Relaxed structures from a DFT study of POCl3 adsorbed on hydroxylated α-Al2O3(0001), with 15.3 bridging OH per nm²

They can include metastable forms and reference structures, such as a clean host or a free molecule. Learned potentials proposed many of the starting structures, and made any amorphous part.

The free adsorbate (3 Cl, 1 O and 1 P atoms), relaxed in r2SCAN+rVV10:
5
pbc="F F F"
P 0.153 -0.115 -0.093
O 1.196 -0.903 -0.723
Cl 0.593 1.825 0.142
Cl -0.351 -0.715 1.751
Cl -1.591 -0.091 -1.077

A slab (49 Al, 3 Cl, 21 H, 85 O and 1 P atoms), relaxed in r2SCAN+rVV10 with the first 35 atoms held:
159
Lattice="12.5758 0 0 -6.2879 10.891 0 0 0 28" pbc="T T F"
Al 0.001 0 5
Al 8.085 1.556 5
Al 3.594 3.112 5
Al -0.897 4.668 5
Al 7.187 6.224 5
Al 2.696 7.78 5
Al -1.796 9.335 5
O 11.002 0.59 5.137
O 1.299 1.069 5.137
O 3.871 1.453 5.137
O 6.511 2.146 5.137
O 9.383 2.625 5.137
O -0.621 3.009 5.137
O 2.019 3.702 5.137
O 4.892 4.181 5.137
O 7.464 4.565 5.137
O -2.472 5.258 5.137
O 0.401 5.737 5.137
O 2.972 6.121 5.137
O 5.612 6.814 5.137
O -4.091 7.293 5.137
O -1.519 7.677 5.137
O 1.121 8.369 5.137
O 3.994 8.848 5.137
O 6.565 9.233 5.137
O -3.37 9.925 5.137
O -0.498 10.404 5.137
O 2.074 10.789 5.137
Al 5.391 1.038 6.002
Al 0.899 2.594 6.002
Al 8.984 4.149 6.002
Al 4.492 5.705 6.002
Al 0.001 7.261 6.002
Al -4.49 8.817 6.002
Al 3.594 10.373 6.002
Al 2.696 0.518 6.281
Al 10.78 2.075 6.281
Al 6.289 3.63 6.28
Al 1.797 5.188 6.281
Al -2.693 6.742 6.281
Al 5.389 8.3 6.281
Al 0.9 9.854 6.281
O 4.277 0.063 7.282
O 6.789 0.56 7.278
O 9.597 0.935 7.278
O -0.215 1.622 7.28
O 2.298 2.114 7.277
O 5.105 2.489 7.28
O 7.866 3.179 7.282
O 10.38 3.671 7.277
O 0.615 4.044 7.28
O 3.377 4.731 7.281
O 5.888 5.227 7.279
O 8.697 5.6 7.279
O -1.113 6.288 7.28
O 1.402 6.781 7.279
O 4.207 7.155 7.28
O 6.969 7.846 7.279
O -3.091 8.338 7.277
O -0.28 8.711 7.279
O 2.478 9.402 7.279
O 4.993 9.896 7.277
O -4.773 10.268 7.279
Al 3.593 3.11 8.147
Al 7.185 6.226 8.146
Al 0.002 -0.001 8.152
Al 8.086 1.556 8.153
Al -0.898 4.665 8.151
Al 2.696 7.782 8.156
Al -1.791 9.329 8.152
Al 5.39 1.032 8.611
Al 0.892 2.592 8.611
Al 8.976 4.154 8.614
Al 4.489 5.708 8.609
Al 0.005 7.258 8.614
Al -4.491 8.819 8.608
Al 3.591 10.379 8.613
O 8.361 0.127 9.463
O 11.186 0.487 9.465
O 1.116 0.965 9.467
O 3.868 1.666 9.464
O 6.689 2.036 9.467
O 9.19 2.526 9.468
O -0.624 3.233 9.463
O 2.201 3.581 9.47
O 4.697 4.077 9.475
O 7.445 4.793 9.465
O -2.287 5.146 9.465
O 0.219 5.629 9.469
O 2.976 6.329 9.471
O 5.792 6.712 9.471
O 8.303 7.186 9.456
O -1.516 7.895 9.463
O 1.314 8.247 9.47
O 3.805 8.746 9.458
O 6.569 9.465 9.458
O -3.182 9.805 9.47
O -0.678 10.294 9.468
Al 2.697 0.497 10.386
Al 10.775 2.078 10.391
Al 6.278 3.634 10.383
Al 1.802 5.178 10.39
Al -2.691 6.736 10.393
Al 5.392 8.332 10.388
Al 0.916 9.846 10.387
Al -0.019 0.034 10.727
Al 8.053 1.588 10.726
Al 3.556 3.09 10.714
Al -0.917 4.688 10.721
Al 7.177 6.262 10.705
Al 2.703 7.783 10.734
Al -1.804 9.344 10.724
O 8.699 5.763 11.547
O 6.94 0.443 11.614
H 4.836 0.58 11.649
O 9.593 1.12 11.573
O -0.423 1.552 11.63
O 2.443 1.966 11.614
O 5.111 2.667 11.563
O 7.635 3.122 11.619
O -2.049 3.564 11.606
O 0.624 4.206 11.569
O 5.983 5.178 11.623
O -1.314 6.207 11.629
O 1.581 6.649 11.62
H -0.566 6.828 11.648
O 4.246 7.438 11.624
O 6.784 7.784 11.611
O -2.935 8.216 11.604
H 7.534 8.402 11.63
O -0.262 8.868 11.567
O 2.283 9.316 11.616
O 5.123 9.812 11.577
H 3.047 9.916 11.647
O -4.769 10.425 11.57
O -2.211 10.863 11.632
H 0.32 2.179 11.652
H 8.384 3.742 11.653
O 3.153 4.591 11.657
H 3.995 5.06 11.686
H 4.674 6.594 11.803
H 7.348 0.155 12.434
H 2.851 1.689 12.437
H -1.671 3.288 12.444
H -2.56 7.903 12.431
H 5.379 9.456 12.43
H 9.764 1.373 12.479
H 5.31 2.874 12.476
H 0.782 4.478 12.473
H 6.371 4.959 12.479
H 8.799 5.917 12.488
H 1.981 6.385 12.452
H -0.09 9.119 12.473
H -4.63 10.723 12.468
O 7.458 5.8 14.238
Cl 5.179 7.594 14.602
Cl -4.403 8.612 14.6
P 7.041 7.002 14.95
Cl 7.127 6.794 16.946

A slab (49 Al, 3 Cl, 21 H, 85 O and 1 P atoms), relaxed in r2SCAN+rVV10 with the first 35 atoms held:
159
Lattice="12.5758 0 0 -6.2879 10.891 0 0 0 28" pbc="T T F"
Al 0.001 0 5
Al 8.085 1.556 5
Al 3.594 3.112 5
Al -0.897 4.668 5
Al 7.187 6.224 5
Al 2.696 7.78 5
Al -1.796 9.335 5
O 11.002 0.59 5.137
O 1.299 1.069 5.137
O 3.871 1.453 5.137
O 6.511 2.146 5.137
O 9.383 2.625 5.137
O -0.621 3.009 5.137
O 2.019 3.702 5.137
O 4.892 4.181 5.137
O 7.464 4.565 5.137
O -2.472 5.258 5.137
O 0.401 5.737 5.137
O 2.972 6.121 5.137
O 5.612 6.814 5.137
O -4.091 7.293 5.137
O -1.519 7.677 5.137
O 1.121 8.369 5.137
O 3.994 8.848 5.137
O 6.565 9.233 5.137
O -3.37 9.925 5.137
O -0.498 10.404 5.137
O 2.074 10.789 5.137
Al 5.391 1.038 6.002
Al 0.899 2.594 6.002
Al 8.984 4.149 6.002
Al 4.492 5.705 6.002
Al 0.001 7.261 6.002
Al -4.49 8.817 6.002
Al 3.594 10.373 6.002
Al 2.696 0.519 6.281
Al 10.78 2.075 6.28
Al 6.289 3.631 6.281
Al 1.798 5.187 6.281
Al -2.695 6.743 6.281
Al 5.39 8.299 6.281
Al 0.899 9.854 6.281
O 4.276 0.066 7.28
O 6.789 0.559 7.278
O 9.598 0.933 7.278
O -0.216 1.622 7.28
O 2.297 2.116 7.279
O 5.107 2.489 7.279
O 7.868 3.177 7.28
O 10.383 3.671 7.278
O 0.615 4.045 7.28
O 3.376 4.732 7.282
O 5.89 5.226 7.279
O 8.699 5.6 7.279
O -1.114 6.289 7.28
O 1.4 6.783 7.279
O 4.208 7.156 7.28
O 6.97 7.844 7.279
O -3.092 8.338 7.277
O -0.283 8.712 7.279
O 2.478 9.4 7.281
O 4.991 9.895 7.277
O -4.775 10.268 7.278
Al 8.086 1.554 8.149
Al -0.896 4.667 8.149
Al 3.596 3.11 8.153
Al 7.187 6.223 8.151
Al 2.697 7.778 8.152
Al -1.796 9.334 8.151
Al -6.287 10.889 8.151
Al 5.387 1.038 8.612
Al 0.897 2.592 8.611
Al 8.979 4.151 8.61
Al 4.49 5.707 8.613
Al -0.002 7.263 8.611
Al -4.496 8.818 8.613
Al 3.592 10.373 8.612
O 8.36 0.121 9.461
O 11.186 0.481 9.465
O 1.11 0.964 9.466
O 3.869 1.676 9.464
O 6.694 2.034 9.469
O 9.196 2.522 9.464
O -0.62 3.233 9.467
O 2.2 3.589 9.475
O 4.704 4.076 9.468
O 7.462 4.788 9.464
O -2.289 5.146 9.468
O 0.215 5.634 9.466
O 2.971 6.344 9.467
O 5.795 6.701 9.469
O 8.299 7.188 9.464
O -1.521 7.899 9.464
O 1.305 8.256 9.47
O 3.807 8.744 9.469
O 6.557 9.454 9.457
O -3.184 9.813 9.465
O -0.683 10.3 9.466
Al 2.694 0.514 10.391
Al 10.78 2.073 10.381
Al 6.29 3.63 10.387
Al 1.798 5.185 10.387
Al -2.695 6.742 10.387
Al 5.392 8.299 10.397
Al 0.901 9.853 10.385
Al 12.554 0.016 10.721
Al 8.062 1.576 10.719
Al 3.572 3.129 10.725
Al -0.923 4.689 10.717
Al 7.164 6.245 10.721
Al 2.675 7.801 10.723
Al -1.818 9.355 10.721
O -4.766 10.432 11.547
O 6.941 0.442 11.612
H 4.829 0.598 11.647
O 9.605 1.098 11.557
O -0.422 1.542 11.635
O 2.451 1.995 11.61
H 0.336 2.153 11.642
O 5.115 2.654 11.569
O 7.664 3.096 11.631
O -2.046 3.554 11.609
H 8.417 3.712 11.65
O 0.614 4.221 11.583
O 3.172 4.651 11.634
O 6.04 5.109 11.609
O 8.705 5.767 11.569
O -1.321 6.208 11.63
O 1.555 6.665 11.619
H -0.573 6.83 11.648
O 4.213 7.324 11.576
O 6.763 7.762 11.626
O -2.943 8.223 11.608
O -0.276 8.877 11.567
O 2.274 9.323 11.629
O 5.142 9.782 11.61
H 3.031 9.933 11.645
O -2.214 10.876 11.629
H 3.926 5.265 11.653
H 7.508 8.385 11.655
H 7.349 0.147 12.43
H 2.852 1.669 12.419
H -1.642 3.268 12.432
H 6.438 4.828 12.436
H 1.984 6.379 12.429
H -2.553 7.944 12.44
H 9.78 1.354 12.461
H 5.284 2.915 12.473
H 0.736 4.583 12.461
H 8.864 6.043 12.471
H 4.389 7.608 12.472
H -0.111 9.141 12.472
H 5.523 9.565 12.467
H -4.656 10.582 12.487
O -6.009 10.528 14.274
Cl 1.048 2.453 14.524
Cl 10.634 1.479 14.851
P -0.041 0.857 15.002
Cl 0.209 0.68 16.985

A slab (49 Al, 3 Cl, 21 H, 85 O and 1 P atoms), relaxed in r2SCAN+rVV10 with the first 35 atoms held:
159
Lattice="12.5758 0 0 -6.2879 10.891 0 0 0 28" pbc="T T F"
Al 0.001 0 5
Al 8.085 1.556 5
Al 3.594 3.112 5
Al -0.897 4.668 5
Al 7.187 6.224 5
Al 2.696 7.78 5
Al -1.796 9.335 5
O 11.002 0.59 5.137
O 1.299 1.069 5.137
O 3.871 1.453 5.137
O 6.511 2.146 5.137
O 9.383 2.625 5.137
O -0.621 3.009 5.137
O 2.019 3.702 5.137
O 4.892 4.181 5.137
O 7.464 4.565 5.137
O -2.472 5.258 5.137
O 0.401 5.737 5.137
O 2.972 6.121 5.137
O 5.612 6.814 5.137
O -4.091 7.293 5.137
O -1.519 7.677 5.137
O 1.121 8.369 5.137
O 3.994 8.848 5.137
O 6.565 9.233 5.137
O -3.37 9.925 5.137
O -0.498 10.404 5.137
O 2.074 10.789 5.137
Al 5.391 1.038 6.002
Al 0.899 2.594 6.002
Al 8.984 4.149 6.002
Al 4.492 5.705 6.002
Al 0.001 7.261 6.002
Al -4.49 8.817 6.002
Al 3.594 10.373 6.002
Al 2.695 0.519 6.281
Al 10.78 2.075 6.281
Al 6.288 3.631 6.281
Al 1.797 5.187 6.28
Al -2.694 6.742 6.28
Al 5.391 8.299 6.281
Al 0.899 9.854 6.28
O 4.275 0.066 7.281
O 6.788 0.559 7.279
O 9.597 0.933 7.279
O -0.217 1.621 7.28
O 2.298 2.115 7.277
O 5.106 2.489 7.28
O 7.867 3.177 7.282
O 10.381 3.671 7.278
O 0.614 4.045 7.277
O 3.378 4.734 7.279
O 5.891 5.227 7.278
O 8.699 5.6 7.279
O -1.114 6.289 7.28
O 1.399 6.783 7.279
O 4.208 7.157 7.279
O 6.97 7.845 7.28
O -3.092 8.338 7.278
O -0.283 8.713 7.279
O 2.479 9.4 7.28
O 4.992 9.894 7.278
O -4.775 10.267 7.279
Al -1.796 9.334 8.149
Al 0.002 -0.001 8.152
Al 8.086 1.553 8.151
Al 3.593 3.112 8.152
Al -0.896 4.665 8.15
Al 7.187 6.223 8.15
Al 2.697 7.778 8.15
Al 5.384 1.04 8.612
Al 0.897 2.592 8.612
Al 8.979 4.15 8.611
Al 4.489 5.706 8.611
Al -0.001 7.261 8.609
Al -4.494 8.82 8.612
Al 3.593 10.373 8.611
O 8.361 0.121 9.462
O 11.185 0.477 9.467
O 1.11 0.96 9.461
O 3.867 1.675 9.468
O 6.692 2.032 9.474
O 9.195 2.521 9.467
O -0.623 3.234 9.462
O 2.203 3.594 9.46
O 4.705 4.077 9.465
O 7.462 4.788 9.465
O -2.289 5.146 9.468
O 0.213 5.633 9.466
O 2.97 6.344 9.464
O 5.796 6.701 9.469
O 8.297 7.187 9.463
O -1.519 7.901 9.46
O 1.305 8.257 9.468
O 3.807 8.743 9.467
O 6.563 9.454 9.465
O -3.187 9.814 9.471
O -0.683 10.301 9.466
Al 2.689 0.516 10.402
Al 10.783 2.073 10.383
Al 6.287 3.63 10.386
Al 1.797 5.184 10.384
Al -2.694 6.742 10.378
Al 5.391 8.297 10.388
Al 0.901 9.852 10.38
Al 12.557 0.019 10.725
Al 8.064 1.577 10.723
Al 3.566 3.126 10.722
Al -0.922 4.689 10.722
Al 7.165 6.246 10.721
Al 2.674 7.797 10.721
Al -1.817 9.357 10.718
O 6.952 0.437 11.621
H 4.813 0.614 11.644
O 9.606 1.099 11.567
O -0.424 1.545 11.622
O 2.425 2.006 11.579
H 0.336 2.151 11.639
O 5.11 2.661 11.572
O 7.662 3.097 11.634
O -2.044 3.555 11.612
O 0.62 4.215 11.566
O 3.17 4.651 11.629
O 6.044 5.111 11.616
H 3.922 5.267 11.647
O 8.706 5.767 11.566
O -1.322 6.212 11.63
O 1.549 6.666 11.611
H -0.565 6.823 11.645
O 4.215 7.32 11.568
O 6.765 7.766 11.629
O -2.942 8.22 11.6
O -0.275 8.878 11.568
O 2.276 9.32 11.629
O 5.14 9.777 11.611
H 3.035 9.928 11.643
O -4.772 10.443 11.584
O -2.214 10.872 11.634
H 8.418 3.71 11.651
H 7.512 8.387 11.655
H 7.4 0.116 12.409
H -1.635 3.261 12.429
H 6.461 4.821 12.431
H 1.951 6.374 12.433
H -2.527 7.913 12.408
H 5.542 9.5 12.438
H 9.783 1.359 12.47
H 2.64 1.76 12.483
H 5.231 2.985 12.463
H 0.791 4.464 12.473
H 8.872 6.037 12.469
H 4.384 7.585 12.472
H -0.107 9.153 12.468
H -4.612 10.732 12.486
O 2.458 0.708 14.248
Cl 5.358 1.085 14.497
Cl -2.3 9.15 14.786
P 3.629 0.217 14.964
Cl 3.48 0.476 16.948

A slab (49 Al, 3 Cl, 21 H, 85 O and 1 P atoms), relaxed in r2SCAN+rVV10 with the first 35 atoms held:
159
Lattice="12.5758 0 0 -6.2879 10.891 0 0 0 28" pbc="T T F"
Al 0.001 0 5
Al 8.085 1.556 5
Al 3.594 3.112 5
Al -0.897 4.668 5
Al 7.187 6.224 5
Al 2.696 7.78 5
Al -1.796 9.335 5
O 11.002 0.59 5.137
O 1.299 1.069 5.137
O 3.871 1.453 5.137
O 6.511 2.146 5.137
O 9.383 2.625 5.137
O -0.621 3.009 5.137
O 2.019 3.702 5.137
O 4.892 4.181 5.137
O 7.464 4.565 5.137
O -2.472 5.258 5.137
O 0.401 5.737 5.137
O 2.972 6.121 5.137
O 5.612 6.814 5.137
O -4.091 7.293 5.137
O -1.519 7.677 5.137
O 1.121 8.369 5.137
O 3.994 8.848 5.137
O 6.565 9.233 5.137
O -3.37 9.925 5.137
O -0.498 10.404 5.137
O 2.074 10.789 5.137
Al 5.391 1.038 6.002
Al 0.899 2.594 6.002
Al 8.984 4.149 6.002
Al 4.492 5.705 6.002
Al 0.001 7.261 6.002
Al -4.49 8.817 6.002
Al 3.594 10.373 6.002
Al 2.695 0.519 6.281
Al 10.78 2.075 6.28
Al 6.289 3.631 6.281
Al 1.798 5.187 6.281
Al -2.694 6.743 6.281
Al 5.39 8.299 6.282
Al 0.899 9.854 6.28
O 4.274 0.065 7.282
O 6.788 0.559 7.278
O 9.597 0.933 7.277
O -0.215 1.622 7.279
O 2.298 2.115 7.278
O 5.106 2.489 7.279
O 7.868 3.177 7.28
O 10.382 3.671 7.278
O 0.615 4.045 7.279
O 3.376 4.733 7.28
O 5.891 5.227 7.278
O 8.7 5.601 7.279
O -1.114 6.289 7.281
O 1.399 6.782 7.279
O 4.208 7.155 7.279
O 6.97 7.845 7.281
O -3.093 8.339 7.279
O -0.284 8.712 7.279
O 2.478 9.401 7.279
O 4.992 9.894 7.277
O -4.775 10.268 7.281
Al 7.187 6.222 8.15
Al 0 0 8.152
Al 8.086 1.553 8.15
Al 3.594 3.111 8.15
Al -0.896 4.666 8.15
Al 2.697 7.779 8.153
Al -1.795 9.333 8.151
Al 5.386 1.038 8.611
Al 0.896 2.594 8.611
Al 8.981 4.149 8.61
Al 4.488 5.708 8.612
Al -0.001 7.261 8.611
Al -4.497 8.819 8.613
Al 3.591 10.371 8.612
O 8.36 0.122 9.461
O 11.186 0.483 9.46
O 1.112 0.966 9.466
O 3.868 1.676 9.465
O 6.693 2.034 9.468
O 9.195 2.521 9.466
O -0.623 3.232 9.464
O 2.203 3.589 9.469
O 4.704 4.076 9.463
O 7.464 4.789 9.461
O -2.289 5.145 9.468
O 0.213 5.631 9.467
O 2.97 6.342 9.466
O 5.795 6.702 9.471
O 8.299 7.189 9.467
O -1.52 7.9 9.463
O 1.304 8.256 9.467
O 3.804 8.739 9.46
O 6.561 9.454 9.468
O -3.189 9.811 9.474
O -0.686 10.3 9.467
Al 2.694 0.518 10.387
Al 10.78 2.072 10.384
Al 6.288 3.63 10.378
Al 1.798 5.185 10.388
Al -2.692 6.741 10.38
Al 5.383 8.296 10.402
Al 0.901 9.852 10.383
Al 12.549 0.014 10.722
Al 8.061 1.577 10.723
Al 3.571 3.134 10.721
Al -0.92 4.685 10.722
Al 7.165 6.245 10.718
Al 2.675 7.798 10.725
Al -1.817 9.356 10.724
O 6.939 0.443 11.612
O 9.602 1.103 11.566
O -0.424 1.539 11.629
O 2.45 1.999 11.616
H 0.328 2.155 11.648
O 5.113 2.655 11.566
O 7.661 3.1 11.63
O -2.044 3.554 11.611
H 8.418 3.711 11.646
O 0.621 4.208 11.568
O 3.171 4.654 11.63
O 6.041 5.107 11.601
O 8.706 5.767 11.568
O -1.318 6.208 11.629
O 1.546 6.666 11.611
H -0.558 6.816 11.643
O 4.209 7.332 11.585
O 6.767 7.761 11.634
O -2.928 8.216 11.622
H 7.505 8.394 11.645
O -0.275 8.879 11.567
O 2.27 9.324 11.622
O 5.119 9.786 11.577
H 3.03 9.931 11.638
O -4.772 10.44 11.572
O -2.219 10.876 11.634
H 4.824 0.598 11.652
H 3.918 5.275 11.657
H 7.349 0.149 12.429
H 2.866 1.709 12.431
H -1.644 3.263 12.433
H 6.46 4.8 12.408
H 1.948 6.389 12.438
H -2.478 7.892 12.408
H 9.774 1.35 12.473
H 5.278 2.926 12.469
H 0.79 4.473 12.472
H 8.874 6.043 12.469
H 4.366 7.629 12.486
H -0.098 9.139 12.47
H 5.331 9.543 12.482
H -4.649 10.76 12.464
O 5.156 8.532 14.247
Cl -4.51 8.837 14.49
Cl 6.621 6.048 14.792
P 6.316 8.015 14.963
Cl 6.176 8.287 16.945

A slab (49 Al, 21 H and 84 O atoms), relaxed in r2SCAN+rVV10 with the first 35 atoms held:
154
Lattice="12.5758 0 0 -6.2879 10.891 0 0 0 24" pbc="T T F"
Al 0.001 0 5
Al 8.085 1.556 5
Al 3.594 3.112 5
Al -0.897 4.668 5
Al 7.187 6.224 5
Al 2.696 7.78 5
Al -1.796 9.335 5
O 11.002 0.59 5.137
O 1.299 1.069 5.137
O 3.871 1.453 5.137
O 6.511 2.146 5.137
O 9.383 2.625 5.137
O -0.621 3.009 5.137
O 2.019 3.702 5.137
O 4.892 4.181 5.137
O 7.464 4.565 5.137
O -2.472 5.258 5.137
O 0.401 5.737 5.137
O 2.972 6.121 5.137
O 5.612 6.814 5.137
O -4.091 7.293 5.137
O -1.519 7.677 5.137
O 1.121 8.369 5.137
O 3.994 8.848 5.137
O 6.565 9.233 5.137
O -3.37 9.925 5.137
O -0.498 10.404 5.137
O 2.074 10.789 5.137
Al 5.391 1.038 6.002
Al 0.899 2.594 6.002
Al 8.984 4.149 6.002
Al 4.492 5.705 6.002
Al 0.001 7.261 6.002
Al -4.49 8.817 6.002
Al 3.594 10.373 6.002
Al 2.696 0.518 6.28
Al 10.78 2.075 6.281
Al 6.289 3.631 6.28
Al 1.797 5.188 6.281
Al -2.693 6.743 6.281
Al 5.389 8.3 6.282
Al 0.9 9.854 6.281
O 4.277 0.064 7.281
O 6.789 0.561 7.278
O 9.597 0.936 7.278
O -0.215 1.622 7.28
O 2.298 2.114 7.277
O 5.106 2.489 7.28
O 7.867 3.179 7.283
O 10.381 3.671 7.278
O 0.615 4.044 7.279
O 3.377 4.732 7.28
O 5.89 5.227 7.28
O 8.697 5.6 7.28
O -1.113 6.287 7.281
O 1.402 6.781 7.279
O 4.207 7.155 7.28
O 6.97 7.846 7.279
O -3.091 8.338 7.276
O -0.281 8.711 7.278
O 2.478 9.402 7.28
O 4.992 9.896 7.277
O -4.773 10.268 7.278
Al 3.592 3.11 8.146
Al 7.185 6.226 8.146
Al -1.792 9.33 8.15
Al 8.087 1.555 8.152
Al -0.897 4.665 8.151
Al 2.697 7.782 8.159
Al -6.287 10.89 8.155
Al 5.389 1.032 8.61
Al 0.892 2.591 8.611
Al 8.978 4.153 8.612
Al 4.489 5.709 8.609
Al 0.006 7.259 8.613
Al -4.493 8.821 8.609
Al 3.592 10.377 8.614
O 8.36 0.128 9.461
O 11.187 0.487 9.464
O 1.115 0.964 9.468
O 3.866 1.668 9.461
O 6.69 2.037 9.466
O 9.19 2.527 9.469
O -0.625 3.234 9.463
O 2.201 3.582 9.467
O 4.698 4.076 9.471
O 7.454 4.795 9.472
O -2.29 5.147 9.468
O 0.217 5.63 9.469
O 2.976 6.33 9.471
O 5.793 6.709 9.472
O 8.306 7.187 9.457
O -1.516 7.897 9.461
O 1.313 8.247 9.469
O 3.806 8.743 9.461
O 6.566 9.464 9.457
O -3.18 9.807 9.465
O -0.677 10.295 9.466
Al 2.696 0.499 10.386
Al 10.777 2.077 10.389
Al 6.279 3.633 10.373
Al 1.801 5.179 10.39
Al -2.688 6.74 10.385
Al 5.392 8.33 10.395
Al 0.915 9.846 10.384
Al -0.017 0.032 10.733
Al 8.054 1.587 10.727
Al 3.555 3.093 10.713
Al -0.918 4.687 10.722
Al 7.177 6.266 10.707
Al 2.703 7.783 10.74
Al -1.806 9.348 10.72
O 6.939 0.445 11.614
H 4.836 0.582 11.643
O 9.594 1.119 11.57
O -0.423 1.554 11.63
O 2.44 1.971 11.609
O 5.114 2.666 11.555
O 7.636 3.124 11.623
O -2.049 3.563 11.608
H 8.394 3.734 11.649
O 0.623 4.208 11.57
O 3.155 4.598 11.649
O 5.986 5.172 11.619
O 8.697 5.766 11.571
O -1.318 6.208 11.627
O 1.576 6.651 11.618
H -0.57 6.828 11.648
O 4.244 7.447 11.632
O 6.782 7.783 11.605
O -2.934 8.218 11.607
H 7.524 8.409 11.64
O -0.265 8.871 11.565
O 2.277 9.32 11.612
O 5.122 9.814 11.578
H 3.045 9.916 11.647
O -4.764 10.421 11.561
O -2.211 10.867 11.627
H 0.324 2.175 11.652
H 3.987 5.085 11.66
H 4.673 6.627 11.888
H 7.348 0.149 12.431
H 2.826 1.69 12.441
H -1.664 3.278 12.439
H 6.374 4.873 12.447
H -2.54 7.936 12.435
H 5.35 9.452 12.436
H 9.776 1.347 12.48
H 5.306 2.835 12.475
H 0.784 4.477 12.474
H 8.859 6.048 12.471
H 1.965 6.398 12.459
H -0.09 9.12 12.471
H -4.597 10.648 12.475
